Relaxed surfaces of NaAsZn2Ir5Al2 (P4/nmm)

Miller indices refer to the conventional cell with roughly a = 4.1 Å, c = 19.9 Å. A slab's termination, or an adsorbate's site, needn't be the most stable one. Unless it was free, the lattice is the bulk crystal's, which may come from another functional.

A (001) slab (4 Al, 2 As, 10 Ir, 2 Na and 4 Zn atoms), relaxed in r2SCAN:
22
Lattice="3.9751 0 0 0 3.9751 0 0 0 34.1039" pbc="T T F"
Na 1.988 0 7.46
As 0 1.988 8.371
Zn 0 0 10.023
Zn 1.988 1.988 10.023
Ir 1.988 0 11.805
Ir 0 1.988 11.819
Al 0 0 13.422
Al 1.988 1.988 13.422
Ir 1.988 0 15.127
Ir 0 1.988 15.237
Ir 0 0 17.052
Ir 1.988 1.988 17.052
Ir 1.988 0 18.867
Ir 0 1.988 18.977
Al 0 0 20.682
Al 1.988 1.988 20.682
Ir 1.988 0 22.285
Ir 0 1.988 22.299
Zn 0 0 24.081
Zn 1.988 1.988 24.081
As 1.988 0 25.733
Na 0 1.988 26.644
